Relaxed structures: Pm-3m YZn(100) on F-43m AlP(100)

5 cells of YZn(100) on 4 of AlP(100), with [02-1] along [01-1]; the film is strained by −2.7% and −2.7% in the plane and +2.8% along its normal. The learned potential PET-MAD placed the film on the substrate, for up to three pairs of terminations. DFT then relaxed up to 6 Å on each side of the interface, with the rest of the substrate held and the rest of the film rigid, and the same atoms of each slab alone.

The interface (28 Al, 28 P, 20 Y and 20 Zn atoms), relaxed in r2SCAN+rVV10:
96
Lattice="0 7.7267 0 -7.7267 0 0 0 0 48" pbc="T T F"
P -1.93 3.85 7.374
P -5.793 7.714 7.374
Al -4.359 0.002 9.07
Al -3.37 3.862 9.066
Al -0.495 3.865 9.07
Al -7.234 7.725 9.066
P -7.725 1.931 10.338
P -3.867 1.934 10.341
P -3.861 5.794 10.338
P -0.004 5.797 10.341
Al -1.93 1.899 11.716
Al -5.795 1.963 11.721
Al -5.793 5.763 11.716
Al -1.932 5.826 11.721
P -1.932 0 13.096
P -5.795 3.864 13.096
P -1.931 3.861 13.057
P -5.794 7.724 13.057
Al -3.863 0 14.438
Al 0 0 14.438
Al -3.863 3.863 14.438
Al 0 3.863 14.438
P -3.863 1.932 15.804
P 0 1.932 15.804
P -3.863 5.795 15.804
P 0 5.795 15.804
Al -5.795 1.932 17.17
Al -1.932 1.932 17.17
Al -5.795 5.795 17.17
Al -1.932 5.795 17.17
P -5.795 0 18.536
P -1.932 0 18.536
P -5.795 3.863 18.536
P -1.932 3.863 18.536
Al -3.863 0 19.901
Al 0 0 19.901
Al -3.863 3.863 19.901
Al 0 3.863 19.901
P -7.678 1.941 21.238
P -3.889 1.949 21.291
P -7.699 5.779 21.308
P -3.885 5.779 21.252
Al -1.883 2.007 22.552
Al -1.967 5.813 22.602
Al -5.824 1.918 22.709
Al -5.748 5.697 22.71
P -1.861 0.081 23.862
P -1.998 3.885 23.99
P -5.694 7.66 24.008
P -5.91 3.792 24.206
Al -3.736 0.543 25.198
Al -7.702 7.26 25.175
Al -3.855 3.425 25.401
Al -0.221 4.53 25.404
P -7.264 0.887 27.106
P -2.752 7.039 27.104
Y -2.006 1.996 27.383
Y -6.118 3.289 27.506
Y -0.323 6.12 28.014
Y -5.033 0.074 28.303
Y -3.407 4.771 28.368
Zn -7.639 1.014 29.645
Zn -2.471 7.418 29.714
Zn -4.007 2.321 29.798
Zn -0.943 3.727 29.796
Zn -5.825 5.374 29.794
Y -6.384 3.098 31.544
Y -0.312 6.263 31.573
Y -4.973 0.023 31.685
Y -1.867 1.657 31.711
Y -3.321 4.793 31.67
Zn -7.239 0.848 33.461
Zn -4.148 2.393 33.461
Zn -1.057 3.938 33.461
Zn -5.693 5.484 33.461
Zn -2.603 7.029 33.461
Y -4.921 0.075 35.286
Y -1.83 1.62 35.286
Y -6.466 3.166 35.286
Y -3.375 4.711 35.286
Y -0.285 6.256 35.286
Zn -7.236 0.849 37.109
Zn -4.145 2.394 37.109
Zn -1.054 3.939 37.109
Zn -5.69 5.485 37.109
Zn -2.6 7.03 37.109
Y -4.921 0.07 38.937
Y -1.831 1.615 38.937
Y -6.467 3.16 38.937
Y -3.376 4.706 38.937
Y -0.285 6.251 38.937
Zn -7.238 0.844 40.636
Zn -4.147 2.39 40.636
Zn -1.056 3.935 40.636
Zn -5.692 5.48 40.636
Zn -2.602 7.026 40.636

The strained slab of Pm-3m YZn(100) alone (20 Y and 20 Zn atoms), relaxed in r2SCAN+rVV10:
40
Lattice="0 7.7267 0 -7.7267 0 0 0 0 25.6" pbc="T T F"
Y -4.863 0.083 6.596
Y -1.771 1.629 6.597
Y -6.407 3.175 6.598
Y -3.316 4.719 6.599
Y -0.227 6.265 6.599
Zn -7.179 0.857 8.279
Zn -4.09 2.399 8.28
Zn -0.998 3.945 8.28
Zn -5.635 5.493 8.279
Zn -2.546 7.038 8.28
Y -4.863 0.084 10.106
Y -1.771 1.629 10.105
Y -6.407 3.175 10.105
Y -3.317 4.719 10.105
Y -0.227 6.265 10.105
Zn -7.181 0.857 11.908
Zn -4.09 2.402 11.908
Zn -0.999 3.947 11.908
Zn -5.635 5.492 11.908
Zn -2.545 7.038 11.908
Y -4.863 0.084 13.733
Y -1.772 1.629 13.733
Y -6.408 3.175 13.733
Y -3.317 4.72 13.733
Y -0.227 6.265 13.733
Zn -7.178 0.858 15.556
Zn -4.087 2.403 15.556
Zn -0.996 3.948 15.556
Zn -5.632 5.494 15.556
Zn -2.542 7.039 15.556
Y -4.863 0.079 17.384
Y -1.773 1.624 17.384
Y -6.409 3.17 17.384
Y -3.318 4.715 17.384
Y -0.227 6.26 17.384
Zn -7.179 0.853 19.083
Zn -4.089 2.399 19.083
Zn -0.998 3.944 19.083
Zn -5.634 5.489 19.083
Zn -2.543 7.035 19.083

The interface (28 Al, 28 P, 20 Y and 20 Zn atoms), relaxed in r2SCAN+rVV10:
96
Lattice="0 7.7267 0 -7.7267 0 0 0 0 44.8" pbc="T T F"
P -1.931 0.253 6.689
Al -5.791 1.935 6.716
P -1.929 3.616 6.688
P -5.794 4.116 6.689
Al -1.928 5.798 6.716
P -5.792 7.479 6.688
Al -7.725 0 8.097
Al -3.862 3.863 8.097
Al 0 3.86 8.099
Al -3.864 7.724 8.099
P -7.709 1.929 9.489
P -3.88 1.931 9.487
P -3.846 5.792 9.489
P -0.017 5.794 9.487
Al -1.932 1.931 10.839
Al -5.795 5.794 10.839
Al -5.792 1.932 10.864
Al -1.929 5.796 10.864
P -5.795 0 12.216
P -1.932 0 12.216
P -5.795 3.863 12.216
P -1.932 3.863 12.216
Al -3.863 0 13.582
Al 0 0 13.582
Al -3.863 3.863 13.582
Al 0 3.863 13.582
P -3.863 1.932 14.948
P 0 1.932 14.948
P -3.863 5.795 14.948
P 0 5.795 14.948
Al -5.795 1.932 16.314
Al -1.932 1.932 16.314
Al -5.795 5.795 16.314
Al -1.932 5.795 16.314
P -5.795 0 17.68
P -1.932 0 17.68
P -5.795 3.863 17.68
P -1.932 3.863 17.68
Al -3.848 0.009 19.026
Al -0.013 0.04 19.039
Al -0.017 3.847 19.065
Al -3.841 3.867 19.065
P -3.756 1.908 20.421
P -3.824 5.833 20.402
P -0.141 5.829 20.375
P -7.709 1.924 20.48
Al -5.88 5.87 21.544
Al -5.687 1.835 21.733
Al -1.893 1.841 21.924
Al -1.958 5.922 21.947
P -5.753 3.887 22.965
P -2.125 3.878 23.169
P -5.866 7.677 23.156
P -1.876 0.026 23.52
Al -4.585 5.789 23.869
Al -0.005 4.581 23.958
Y -1.257 2.144 25.292
Y -4.132 0.517 25.443
Y -7.324 7.15 25.462
Y -2.301 5.347 25.636
Y -5.592 3.723 25.793
Zn -6.478 1.485 27.337
Zn -3.242 2.907 27.306
Zn -1.835 0.019 27.425
Zn -0.21 4.402 27.369
Zn -4.905 6.125 27.365
Y -7.227 6.794 29.106
Y -4.17 0.699 29.16
Y -0.985 2.23 29.187
Y -2.576 5.313 29.17
Y -5.625 3.788 29.261
Zn -6.432 1.449 30.984
Zn -3.341 2.995 30.984
Zn -0.25 4.54 30.984
Zn -4.886 6.085 30.984
Zn -1.796 7.631 30.984
Y -4.114 0.677 32.81
Y -1.023 2.222 32.81
Y -5.659 3.767 32.81
Y -2.568 5.313 32.81
Y -7.204 6.858 32.81
Zn -6.429 1.45 34.632
Zn -3.338 2.996 34.632
Zn -0.247 4.541 34.632
Zn -4.883 6.086 34.632
Zn -1.793 7.632 34.632
Y -4.115 0.672 36.461
Y -1.024 2.217 36.461
Y -5.66 3.762 36.461
Y -2.569 5.308 36.461
Y -7.205 6.853 36.461
Zn -6.431 1.446 38.16
Zn -3.34 2.991 38.16
Zn -0.249 4.537 38.16
Zn -4.885 6.082 38.16
Zn -1.795 7.627 38.16

The interface (28 Al, 28 P, 20 Y and 20 Zn atoms), relaxed in r2SCAN+rVV10:
96
Lattice="0 7.7267 0 -7.7267 0 0 0 0 46.08" pbc="T T F"
P -1.93 3.85 6.736
P -5.793 7.714 6.736
Al -4.359 0.002 8.432
Al -3.37 3.862 8.428
Al -0.495 3.865 8.432
Al -7.234 7.725 8.428
P -7.725 1.931 9.7
P -3.867 1.934 9.703
P -3.861 5.794 9.7
P -0.004 5.797 9.703
Al -1.93 1.899 11.079
Al -5.795 1.963 11.083
Al -5.793 5.763 11.079
Al -1.932 5.826 11.083
P -1.931 3.861 12.42
P -5.794 7.724 12.42
P -1.932 0 12.459
P -5.795 3.864 12.459
Al -3.863 0 13.8
Al 0 0 13.8
Al -3.863 3.863 13.8
Al 0 3.863 13.8
P -3.863 1.932 15.166
P 0 1.932 15.166
P -3.863 5.795 15.166
P 0 5.795 15.166
Al -5.795 1.932 16.532
Al -1.932 1.932 16.532
Al -5.795 5.795 16.532
Al -1.932 5.795 16.532
P -5.795 0 17.898
P -1.932 0 17.898
P -5.795 3.863 17.898
P -1.932 3.863 17.898
Al -3.863 0 19.264
Al 0 0 19.264
Al -3.863 3.863 19.264
Al 0 3.863 19.264
P -7.702 1.929 20.641
P -3.913 1.936 20.615
P -3.901 5.794 20.615
P -0.005 5.796 20.671
Al -1.956 1.952 21.918
Al -1.993 5.812 21.985
Al -5.795 1.936 22.073
Al -5.781 5.774 22.055
P -2.134 0.064 23.285
P -1.995 3.847 23.294
P -5.733 3.863 23.481
P -5.804 7.706 23.458
Al -0.197 7.646 24.542
Al -0.084 3.933 24.637
Al -3.75 3.722 24.922
Al -3.909 0.072 24.961
P -0.25 1.87 26.006
P -3.158 5.791 25.995
Zn -0.755 5.968 26.349
Zn -2.877 1.858 26.501
Zn -6.432 7.529 26.684
Zn -5.282 5.075 26.8
Zn -7.488 3.864 27.12
Y -5.307 2.361 27.999
Y -2.39 4.236 28.281
Y -3.85 7.216 28.292
Y -0.813 1.067 28.578
Y -6.915 5.8 28.965
Zn -7.673 3.287 30.223
Zn -4.527 4.822 30.234
Zn -6.13 0.556 30.276
Zn -3.195 1.903 30.297
Zn -1.705 6.484 30.376
Y -0.799 1.102 32.144
Y -5.435 2.648 32.144
Y -2.344 4.193 32.144
Y -6.98 5.738 32.144
Y -3.889 7.284 32.144
Zn -6.207 0.33 33.969
Zn -3.117 1.875 33.969
Zn -0.026 3.42 33.969
Zn -4.662 4.966 33.969
Zn -1.571 6.511 33.969
Y -0.799 1.1 35.769
Y -5.435 2.646 35.769
Y -2.344 4.191 35.769
Y -6.98 5.736 35.769
Y -3.89 7.282 35.769
Zn -6.208 0.327 37.648
Zn -3.117 1.873 37.648
Zn -0.026 3.418 37.648
Zn -4.662 4.963 37.648
Zn -1.572 6.509 37.648
Y -0.8 1.095 39.351
Y -5.436 2.64 39.351
Y -2.345 4.185 39.351
Y -6.981 5.731 39.351
Y -3.89 7.276 39.351

The strained slab of Pm-3m YZn(100) alone (20 Y and 20 Zn atoms), relaxed in r2SCAN+rVV10:
40
Lattice="0 7.7267 0 -7.7267 0 0 0 0 25.6" pbc="T T F"
Zn -6.273 0.324 6.428
Zn -3.171 1.868 6.43
Zn -0.093 3.405 6.429
Zn -4.717 4.958 6.428
Zn -1.636 6.506 6.43
Y -0.86 1.093 8.198
Y -5.495 2.64 8.193
Y -2.405 4.186 8.197
Y -7.042 5.728 8.191
Y -3.953 7.277 8.194
Zn -6.268 0.321 10.045
Zn -3.18 1.866 10.045
Zn -0.085 3.414 10.045
Zn -4.727 4.96 10.044
Zn -1.632 6.504 10.045
Y -0.861 1.095 11.874
Y -5.497 2.641 11.874
Y -2.406 4.186 11.874
Y -7.042 5.731 11.874
Y -3.951 7.277 11.874
Zn -6.269 0.323 13.7
Zn -3.179 1.868 13.7
Zn -0.088 3.413 13.7
Zn -4.724 4.959 13.7
Zn -1.633 6.504 13.7
Y -0.861 1.093 15.5
Y -5.497 2.639 15.5
Y -2.406 4.184 15.5
Y -7.042 5.729 15.5
Y -3.952 7.275 15.5
Zn -6.27 0.32 17.379
Zn -3.179 1.866 17.379
Zn -0.088 3.411 17.379
Zn -4.724 4.956 17.379
Zn -1.634 6.502 17.379
Y -0.862 1.088 19.082
Y -5.498 2.633 19.082
Y -2.407 4.178 19.082
Y -7.043 5.724 19.082
Y -3.952 7.269 19.082
